Relaxed surfaces of ZrSi2 (P6222)

Miller indices refer to the conventional cell with roughly a = 5.0 Å, c = 6.9 Å. A slab's termination, or an adsorbate's site, needn't be the most stable one. Unless it was free, the lattice is the bulk crystal's, which may come from another functional.

A (10-11) slab (18 Si and 9 Zr atoms), relaxed in r2SCAN+rVV10:
27
Lattice="4.9924 0 0 2.4962 8.1366 0 0 0 25.9172" pbc="T T F"
Si 1.412 3.944 7.893
Si 2.697 1.903 8.181
Zr 3.916 4.682 8.678
Si 3.91 7.39 8.947
Zr 5.186 1.681 9.264
Zr 6.395 6.615 9.808
Si 1.513 3.963 10.228
Si 2.715 0.872 10.432
Si 3.847 3.215 11.072
Si 3.845 5.86 11.142
Si 0.163 0.006 11.733
Zr 1.415 2.369 12.345
Si 6.482 5.181 12.346
Zr 5.145 7.435 12.959
Si 3.986 1.552 13.571
Zr 3.911 4.363 13.572
Si 2.659 6.726 14.184
Si 1.349 0.873 14.775
Si 1.35 3.518 14.845
Si 5.211 5.861 15.485
Si 4.009 2.77 15.689
Zr 3.899 0.118 16.109
Zr 2.69 5.051 16.653
Si 3.91 7.479 16.97
Zr 1.42 2.051 17.239
Si 5.193 4.83 17.737
Si 3.908 2.789 18.024

A (10-13) slab (36 Si and 18 Zr atoms), relaxed in r2SCAN+rVV10:
54
Lattice="4.9924 0 0 2.4962 14.6883 0 0 0 27.1734" pbc="T T F"
Si 2.656 7.077 7.866
Si 6.482 9.188 8.408
Zr 5.41 11.747 8.352
Zr 5.197 6.035 8.5
Si 5.959 14.515 8.643
Si 2.885 11.134 8.799
Si 5.024 1.531 9.163
Si 2.765 4.909 9.242
Zr 4.041 8.857 9.504
Zr 3.566 13.79 9.63
Si 4.801 3.706 9.903
Si 1.594 7.566 10.227
Zr 2.543 2.101 10.413
Si 6.114 12.879 10.542
Si 3.86 6.441 10.845
Si 4.011 11.278 10.983
Zr 6.449 10.119 11.365
Si 0.215 0.862 11.468
Zr 1.385 5.149 11.586
Si 4.984 14.338 12.041
Si 3.822 8.73 12.21
Si 3.919 3.776 12.264
Zr 2.636 13.028 12.653
Si 1.291 2.647 12.849
Si 1.461 7.607 12.779
Si 5.176 11.792 13.277
Zr 3.845 6.2 13.533
Zr 3.845 1.347 13.64
Si 2.68 10.444 13.897
Si 1.291 4.9 14.325
Si 3.957 14.629 14.395
Zr 5.132 9.207 14.521
Si 3.919 3.771 14.91
Si 6.318 13.506 14.963
Si 2.488 7.897 15.132
Zr 1.385 2.398 15.588
Si 5.207 6.685 15.705
Zr 3.953 12.117 15.808
Si 6.507 10.958 16.19
Si 3.86 1.106 16.328
Si 3.618 9.356 16.632
Zr 2.543 5.446 16.76
Si 4.09 14.67 16.946
Si 4.801 3.841 17.27
Zr 6.063 8.445 17.543
Zr 6.537 13.379 17.669
Si 2.765 2.639 17.932
Si 5.024 6.017 18.01
Si 5.381 11.102 18.375
Si 3.462 7.721 18.531
Zr 5.197 1.513 18.673
Zr 2.913 10.489 18.821
Si 3.986 13.047 18.765
Si 2.656 0.47 19.307

A (11-21) slab (30 Si and 15 Zr atoms), relaxed in r2SCAN+rVV10:
45
Lattice="8.5108 0 0 4.1181 7.4482 0 0 0 25.3063" pbc="T T F"
Zr 9.641 3.138 7.717
Si 8.28 5.54 7.654
Zr 6.376 3.716 7.925
Si 1.235 0.486 8.001
Si 7.547 1.361 7.968
Si 4.581 5.661 8.128
Zr 5.073 0.544 8.359
Si 3.775 3.007 8.549
Si 10.603 5.529 8.475
Zr 6.729 6.426 9.89
Si 8.155 4.039 9.999
Si 1.299 1.47 10.201
Si 6.348 2.144 10.229
Zr 11.888 7.053 10.232
Si 4.941 4.427 10.308
Si 3.757 1.389 10.593
Zr 2.281 3.833 10.729
Si 9.31 6.281 10.781
Si 6.752 4.8 12.172
Zr 8.145 2.317 12.267
Si 5.193 7.281 12.317
Si 6.386 0.257 12.653
Zr 4.86 2.845 12.653
Si 3.317 5.461 12.653
Si 9.327 4.699 12.99
Zr 7.85 7.163 13.04
Si 2.232 2.135 13.134
Si 8.209 0.613 14.526
Zr 5.242 5.579 14.577
Si 6.668 3.105 14.713
Si 3.436 3.539 14.998
Si 4.753 1.203 15.078
Si 7.786 5.295 15.105
Zr 10.404 6.178 15.074
Si 2.22 0.539 15.307
Zr 9.332 2.942 15.416
Si 5.242 3.872 16.757
Si 3.85 6.565 16.831
Zr 6.77 1.545 16.948
Si 2.53 4.451 17.178
Si 8.678 4.875 17.305
Si 8.976 7.224 17.338
Zr 3.364 1.939 17.381
Zr 6.407 6.25 17.59
Si 0.846 1.156 17.652

A (11-20) slab (60 Si and 30 Zr atoms), relaxed in r2SCAN+rVV10:
90
Lattice="6.8928 0 0 0 17.2941 0 0 0 27.481" pbc="T T F"
Zr 0.05 0.362 7.707
Si 0.722 15.084 8.054
Si 5.313 2.544 8.252
Si 4.877 9.839 8.256
Si 2.149 5.276 8.581
Si 4.762 12.23 8.73
Zr 2.472 2.297 8.848
Zr 2.453 10.786 8.841
Si 2.585 13.536 8.822
Zr 4.824 15.114 8.766
Zr 3.948 7.306 8.902
Si 2.381 16.816 8.856
Si 4.574 0.467 9.013
Si 4.217 4.391 9.224
Si 1.385 8.386 9.413
Si 6.774 10.404 9.473
Zr 6.885 4.247 9.939
Zr 0.172 13.09 9.899
Si 6.552 6.958 10.092
Si 6.884 16.112 10.134
Si 0.276 1.401 10.169
Si 2.426 0.696 11.234
Zr 4.676 2.197 11.216
Zr 4.719 10.776 11.164
Zr 2.431 15.158 11.169
Zr 2.303 6.436 11.278
Si 2.548 9.317 11.31
Si 2.442 12.351 11.317
Si 4.752 13.651 11.312
Si 4.714 16.59 11.259
Si 2.271 3.617 11.37
Si 4.609 7.901 11.443
Si 4.665 4.937 11.55
Zr 0.102 8.685 12.347
Si 0.129 11.661 12.378
Si 0.016 5.672 12.49
Si 0.144 14.327 12.46
Zr 0.121 0.018 12.561
Si 0.064 2.964 12.553
Si 4.712 12.288 13.605
Si 2.422 13.694 13.643
Si 4.695 3.609 13.709
Si 2.352 4.969 13.702
Zr 4.632 6.485 13.74
Zr 2.383 10.811 13.695
Zr 4.735 15.132 13.74
Zr 2.383 2.16 13.786
Si 2.352 8.001 13.779
Si 4.695 9.362 13.772
Si 2.422 16.571 13.838
Si 4.712 0.682 13.876
Si 0.064 10.007 14.928
Zr 0.121 12.952 14.92
Si 0.016 7.298 14.991
Si 0.144 15.937 15.021
Si 0.129 1.309 15.103
Zr 0.102 4.285 15.134
Si 4.665 8.034 15.931
Si 4.609 5.07 16.038
Si 2.271 9.354 16.111
Si 2.442 0.62 16.164
Si 2.548 3.654 16.171
Zr 2.303 6.535 16.203
Si 2.426 12.275 16.247
Si 4.714 13.675 16.222
Si 4.752 16.614 16.169
Zr 4.719 2.195 16.317
Zr 4.676 10.774 16.265
Zr 2.431 15.107 16.312
Si 0.276 11.569 17.312
Si 6.884 14.152 17.347
Si 6.552 6.013 17.389
Zr 6.885 8.724 17.542
Zr 0.172 17.175 17.582
Si 6.774 2.567 18.008
Si 1.385 4.584 18.068
Si 4.217 8.579 18.257
Si 4.574 12.504 18.468
Zr 2.453 2.185 18.64
Zr 3.948 5.664 18.579
Zr 2.472 10.674 18.633
Si 2.381 13.449 18.625
Zr 4.824 15.15 18.715
Si 2.585 16.729 18.659
Si 4.762 0.741 18.751
Si 2.149 7.695 18.9
Si 4.877 3.132 19.225
Si 5.313 10.427 19.229
Si 0.722 15.181 19.427
Zr 0.05 12.609 19.774

A (21-31) slab (42 Si and 21 Zr atoms), relaxed in r2SCAN+rVV10 with the first 24 atoms held:
63
Lattice="8.5108 0 0 1.1896 10.994 0 0 0 26.0035" pbc="T T F"
Si 3.344 6.292 10.991
Zr 7.84 8.055 11.007
Zr 8.175 3.177 11.272
Zr 4.85 3.797 11.537
Si 0.793 5.662 11.46
Si 1.086 0.789 11.863
Si 6.357 1.301 12.082
Si 2.257 3.171 12.143
Si 3.825 9.283 12.27
Zr 3.722 0.778 12.597
Si 8.926 10.01 12.581
Zr 5.247 6.895 12.862
Si 6.375 9.379 13.05
Zr 1.922 7.514 13.127
Si 6.669 4.506 13.453
Si 3.428 5.018 13.672
Si 7.84 6.888 13.733
Si 8.218 2.006 13.86
Si 4.808 2.733 14.171
Zr 0.793 4.495 14.187
Zr 2.318 10.612 14.452
Si 2.257 2.103 14.64
Zr 6.314 0.238 14.717
Si 3.74 8.224 15.043
Si 5.239 9.186 7.509
Zr 5.051 0.659 7.99
Zr 6.698 6.814 8.153
Zr 3.451 7.326 8.372
Si 1.31 8.924 8.423
Si 7.435 9.355 8.504
Si 7.841 4.429 8.85
Si 4.86 5.112 9.109
Si 0.822 6.556 9.057
Si 1.22 1.813 9.409
Si 6.402 2.456 9.38
Zr 2.262 4.318 9.477
Zr 3.752 10.391 9.575
Zr 7.752 0.074 9.917
Si 3.665 1.858 9.992
Si 5.22 8.071 10.264
Si 2.099 8.55 10.646
Si 6.325 10.456 10.605
Si 6.762 5.59 10.731
Si 4.851 10.547 15.139
Si 8.999 8.736 15.276
Si 5.184 5.732 15.365
Zr 6.385 8.204 15.718
Si 1.951 6.474 15.799
Si 8.045 5.933 16.012
Zr 6.736 3.378 16.057
Zr 3.39 3.971 16.36
Si 8.216 0.957 16.459
Si 4.689 1.648 16.532
Si 0.853 3.412 16.873
Si 2.305 9.363 16.914
Zr 2.224 0.909 17.29
Si 7.948 10.013 17.28
Si 5.551 10.258 17.443
Si 6.321 5.905 17.57
Zr 3.878 7.173 17.615
Zr 8.902 7.632 17.926
Si 1.878 5.424 18.064
Si 6.343 8.124 18.591

A (22-41) slab (54 Si and 27 Zr atoms), relaxed in r2SCAN+rVV10 with the first 31 atoms held:
81
Lattice="8.6471 0 0 4.3235 14.0098 0 0 0 25.7148" pbc="T T F"
Zr 4.324 13.565 10.846
Si 7.289 13.565 10.846
Si 10.005 13.565 10.846
Si 7.968 8.834 11.184
Si 5.002 8.808 11.327
Zr 10.809 8.821 11.255
Si 9.326 11.095 11.594
Si 3.645 11.069 11.736
Zr 6.485 11.082 11.665
Si 2.966 6.338 12.074
Si 5.681 6.338 12.074
Zr 8.647 6.338 12.074
Si 3.645 1.607 12.412
Zr 6.485 1.594 12.484
Si 0.679 1.581 12.555
Si 5.002 3.867 12.822
Zr 2.162 3.855 12.893
Si 7.968 3.842 12.964
Si 5.681 13.12 13.302
Zr 8.647 13.12 13.302
Si 11.613 13.12 13.302
Si 3.645 8.389 13.641
Zr 6.485 8.376 13.712
Si 9.326 8.363 13.783
Si 5.002 10.65 14.05
Zr 10.809 10.637 14.121
Si 7.968 10.624 14.192
Zr 4.324 5.893 14.53
Si 7.289 5.893 14.53
Si 10.005 5.893 14.53
Si 7.968 1.162 14.869
Si 3.85 2.537 7.82
Zr 6.557 2.578 7.78
Si 4.952 4.664 8.01
Zr 2.206 4.638 8.144
Si 8.908 1.281 8.153
Zr 4.378 0.017 8.403
Si 11.304 13.964 8.427
Si 6.087 13.486 8.623
Si 8.434 5.477 8.818
Zr 6.459 9.336 8.802
Si 3.634 9.297 8.861
Si 9.194 9.182 8.999
Zr 10.783 11.482 9.232
Si 10.252 7.041 9.268
Si 4.923 11.414 9.381
Si 8.063 11.54 9.448
Zr 4.27 6.781 9.574
Si 6.953 6.98 9.87
Zr 2.184 1.993 10.017
Si 4.973 2.046 10.153
Si 7.969 2.159 10.207
Si 3.669 4.274 10.538
Zr 6.476 4.32 10.453
Si 9.37 4.121 10.552
Zr 2.188 1.131 14.919
Si 5.05 1.152 15.047
Si 3.675 3.27 15.143
Si 9.315 3.409 15.264
Zr 6.51 3.42 15.386
Si 7.361 12.589 15.652
Si 9.925 12.759 15.724
Zr 4.307 12.665 15.788
Si 8.062 7.918 15.973
Si 5.002 7.996 16.084
Zr 10.799 7.973 16.111
Si 3.709 10.136 16.43
Si 9.242 10.261 16.456
Zr 6.495 10.253 16.593
Si 6.088 5.9 16.79
Zr 8.698 5.391 16.99
Si 2.67 5.535 16.953
Si 0.562 0.883 17.163
Si 4.535 4.137 17.206
Si 3.642 0.676 17.32
Zr 6.462 0.674 17.394
Si 11.139 11.881 17.647
Zr 2.145 2.962 17.67
Si 7.984 2.907 17.784
Si 6.168 12.879 17.762
Zr 8.634 12.227 18.179

A (31-41) slab (54 Si and 27 Zr atoms), relaxed in r2SCAN+rVV10 with the first 33 atoms held:
81
Lattice="8.5108 0 0 -1.7388 14.7971 0 0 0 26.303" pbc="T T F"
Si 3.825 9.735 11.044
Zr 4.911 12.245 11.101
Si 0.415 10.491 11.275
Si 1.086 1.247 11.552
Si 2.257 3.645 11.575
Si 6.357 1.779 11.715
Si 6.375 9.915 11.809
Zr 5.247 7.424 11.889
Zr 1.922 8.069 12.086
Si 0.896 13.602 12.226
Zr 3.722 1.315 12.283
Si 5.998 14.358 12.457
Si 6.669 5.113 12.733
Si -0.671 7.512 12.756
Si 3.428 5.646 12.896
Si 3.447 13.782 12.99
Zr 2.318 11.291 13.07
Zr -1.007 11.935 13.267
Si -0.293 2.671 13.407
Zr 0.793 5.181 13.464
Si 4.808 3.428 13.638
Si 3.74 8.98 13.915
Si 4.911 11.378 13.938
Si 0.5 9.513 14.077
Si 2.257 2.851 14.172
Zr 1.129 0.361 14.252
Zr 6.314 1.005 14.448
Si 5.289 6.538 14.588
Zr 6.375 9.048 14.645
Si 1.879 7.295 14.819
Si 3.722 0.448 15.119
Si 0.812 12.847 15.096
Si 6.082 13.38 15.259
Si 2.168 12.837 7.674
Zr 3.844 10.741 8.392
Si 6.381 12.519 8.455
Si 4.212 13.499 8.529
Zr 0.361 11.194 8.56
Si 1.164 2.056 8.8
Zr 2.162 4.552 8.895
Si 4.975 8.321 9.255
Si 5.871 2.075 9.392
Si 6.344 10.389 9.409
Si 1.937 9.183 9.527
Zr 0.847 14.495 9.483
Si 3.466 2.276 9.565
Zr 7.823 0.271 9.687
Zr -0.646 8.341 9.983
Si 6.78 5.905 10.103
Si 3.495 6.493 10.089
Si 2.261 12.156 10.295
Zr -0.376 3.506 10.616
Si -0.861 12.758 10.602
Si 3.39 14.524 10.585
Si 0.743 5.967 10.734
Zr 4.848 4.185 10.876
Si -0.669 6.757 15.35
Zr 6.726 4.213 15.452
Si 2.253 10.406 15.637
Zr 3.362 4.877 15.724
Zr 3.451 12.898 15.79
Si 8.249 1.897 16.046
Si 4.65 2.51 16.04
Si -0.96 11.199 16.022
Si 5.124 10.687 16.337
Si 0.755 4.283 16.425
Zr 3.803 8.138 16.638
Si -0.615 14.181 16.811
Zr 0.47 8.813 16.864
Zr 2.239 1.918 16.977
Si 5.447 5.974 17.038
Si 6.588 0.077 17.159
Si 1.733 6.51 17.229
Si 4.121 0.04 17.52
Si 6.429 8.283 17.455
Si 3.29 10.726 17.823
Zr 0.933 12.121 17.782
Zr 6 12.614 18.009
Zr -0.683 5.951 18.053
Si -1.077 10.432 18.396
Si 3.444 12.998 18.72

A (0001) slab (12 Si and 6 Zr atoms), relaxed in r2SCAN+rVV10:
18
Lattice="4.9924 0 0 -2.4962 4.3235 0 0 0 26.488" pbc="T T F"
Zr 2.496 0 7.499
Si -0.186 1.39 7.667
Si 2.683 2.934 7.667
Si 3.78 0.64 9.839
Zr 1.248 2.162 9.785
Si -1.284 3.683 9.839
Si 1.168 0.685 12.112
Zr -1.248 2.162 12.085
Si 1.328 3.639 12.112
Zr 2.496 0 14.403
Si 0.009 1.354 14.376
Si 2.487 2.969 14.376
Si 3.832 0.73 16.649
Si -1.336 3.594 16.649
Zr 1.248 2.162 16.703
Si 1.297 0.533 18.821
Si 1.2 3.79 18.821
Zr -1.248 2.162 18.989

A (11-20) slab (30 Si and 15 Zr atoms), relaxed in r2SCAN+rVV10 with the first 18 atoms held:
45
Lattice="6.8928 0 0 0 8.6471 0 0 0 26.3051" pbc="T T F"
Si 0 1.358 11.317
Zr 0 4.324 11.317
Si 0 7.289 11.317
Si 2.298 0.679 12.492
Si 4.595 7.968 12.492
Zr 4.595 2.162 12.565
Si 2.298 3.645 12.637
Si 4.595 5.002 12.637
Zr 2.298 6.485 12.565
Zr 0 0 13.813
Si 0 2.966 13.813
Si 0 5.681 13.813
Si 4.595 3.645 14.989
Si 2.298 5.002 14.989
Si 4.595 0.679 15.133
Zr 2.298 2.162 15.061
Zr 4.595 6.485 15.061
Si 2.298 7.968 15.133
Zr 4.47 2.213 7.617
Zr 2.423 6.434 7.617
Si 2.379 0.559 7.732
Si 4.514 8.088 7.732
Si 2.021 3.8 7.968
Si 4.872 4.847 7.968
Zr 0 0 8.782
Si 6.786 2.853 8.884
Si 0.107 5.794 8.884
Si 4.596 0.673 10.138
Zr 2.276 2.16 10.083
Si 4.545 3.635 10.083
Si 2.348 5.012 10.083
Zr 4.616 6.487 10.083
Si 2.297 7.974 10.138
Si 6.797 1.29 16.235
Si 0.096 7.357 16.235
Zr 0 4.324 16.364
Si 2.281 0.607 17.443
Si 2.397 3.671 17.439
Si 4.496 4.976 17.439
Si 4.612 8.04 17.443
Zr 4.648 2.164 17.562
Zr 2.245 6.483 17.562
Si 0.487 2.479 18.305
Si 6.406 6.168 18.305
Zr 0 0 18.761

A (10-10) slab (36 Si and 18 Zr atoms), relaxed in r2SCAN+rVV10:
54
Lattice="6.8928 0 0 0 9.9848 0 0 0 27.9706" pbc="T T F"
Zr 4.6 7.486 7.54
Si 2.296 6.357 8.147
Si 0.014 8.606 8.151
Si 6.279 3.638 9.041
Si 4.442 5.286 8.998
Si 4.759 9.679 8.997
Si 2.929 1.347 9.062
Zr 0.089 1.133 9.611
Zr 2.21 3.861 9.61
Zr 6.889 6.236 9.63
Zr 2.309 8.729 9.629
Si 4.605 2.502 10.526
Si 4.598 7.484 10.508
Si 2.3 6.374 11.149
Si 6.887 8.604 11.134
Si 2.114 1.239 11.319
Si 0.179 3.713 11.32
Zr 4.591 0.027 11.776
Zr 4.599 4.965 11.787
Si 6.838 1.311 12.501
Si 2.347 3.693 12.52
Si 6.891 6.306 12.496
Si 2.297 8.659 12.472
Si 4.586 2.509 13.2
Si 4.605 7.469 13.208
Zr 2.295 1.248 13.985
Zr 0.005 3.74 13.994
Zr 2.295 6.24 13.985
Zr 0.005 8.741 13.976
Si 4.605 5.012 14.762
Si 4.586 9.972 14.77
Si 6.838 1.185 15.47
Si 2.297 3.822 15.498
Si 6.891 6.175 15.475
Si 2.347 8.788 15.45
Zr 4.591 2.469 16.195
Zr 4.599 7.516 16.183
Si 2.114 1.258 16.652
Si 0.179 8.768 16.65
Si 6.887 3.877 16.837
Si 2.3 6.107 16.821
Si 4.605 9.979 17.445
Si 4.598 4.997 17.463
Zr 2.309 3.752 18.341
Zr 6.889 6.245 18.341
Zr 0.089 1.364 18.36
Zr 2.21 8.62 18.361
Si 2.929 1.149 18.908
Si 6.279 8.843 18.93
Si 4.759 2.802 18.974
Si 4.442 7.195 18.973
Si 0.014 3.875 19.82
Si 2.296 6.124 19.823
Zr 4.6 4.995 20.431

A (21-30) slab (42 Si and 21 Zr atoms), relaxed in r2SCAN+rVV10 with the first 24 atoms held:
63
Lattice="6.8928 0 0 0 13.2086 0 0 0 26.7902" pbc="T T F"
Zr 2.298 2.83 11.376
Si 0 8.101 11.633
Si 4.595 1.388 11.727
Si 2.298 0.055 11.984
Zr 0 5.189 12.193
Zr 4.595 11.793 12.193
Si 2.298 10.324 12.402
Si 4.595 8.99 12.659
Si 0 2.277 12.754
Zr 2.298 7.548 13.01
Si 0 12.819 13.267
Si 4.595 6.105 13.361
Si 2.298 4.772 13.618
Zr 4.595 3.302 13.827
Zr 0 9.906 13.827
Si 2.298 1.832 14.037
Si 4.595 0.499 14.293
Si 0 6.994 14.388
Zr 2.298 12.265 14.644
Si 0 4.328 14.901
Si 4.595 10.823 14.996
Si 2.298 9.489 15.252
Zr 0 1.415 15.461
Zr 4.595 8.02 15.461
Si 4.743 7.747 7.825
Zr 2.415 6.484 8.137
Si 2.723 9.156 8.209
Si 4.821 5.209 8.708
Zr 4.447 2.508 8.905
Si 2.019 3.948 8.939
Zr 0.066 8.861 8.89
Si 2.235 1.056 9.144
Si 6.165 11.417 9.187
Si 0.071 6.121 9.511
Zr 2.188 11.385 9.69
Si 4.358 13.084 9.657
Si 4.483 9.802 10.035
Si 6.809 3.284 10.055
Zr 6.865 0.478 10.502
Si 2.176 8.456 10.47
Zr 4.597 7.118 10.606
Si 2.345 5.598 10.814
Si 4.546 4.312 11.076
Si 0.147 10.732 11.288
Si 2.287 6.497 15.681
Si 4.589 5.207 15.911
Si 6.722 11.755 15.915
Zr 2.313 3.666 16.28
Si 0.103 9.152 16.417
Si 4.721 2.491 16.596
Zr 4.451 12.837 16.993
Zr 6.865 6.165 17.182
Si 1.689 0.073 17.281
Si 2.353 11.032 17.275
Si 4.621 10.107 17.506
Si 6.772 3.279 17.559
Zr 2.236 8.447 17.909
Si 2.418 5.67 18.139
Si 4.523 7.006 18.194
Si 6.521 0.916 18.268
Zr 0.004 11.231 18.546
Zr 4.614 4.291 18.606
Si 6.404 8.572 18.675
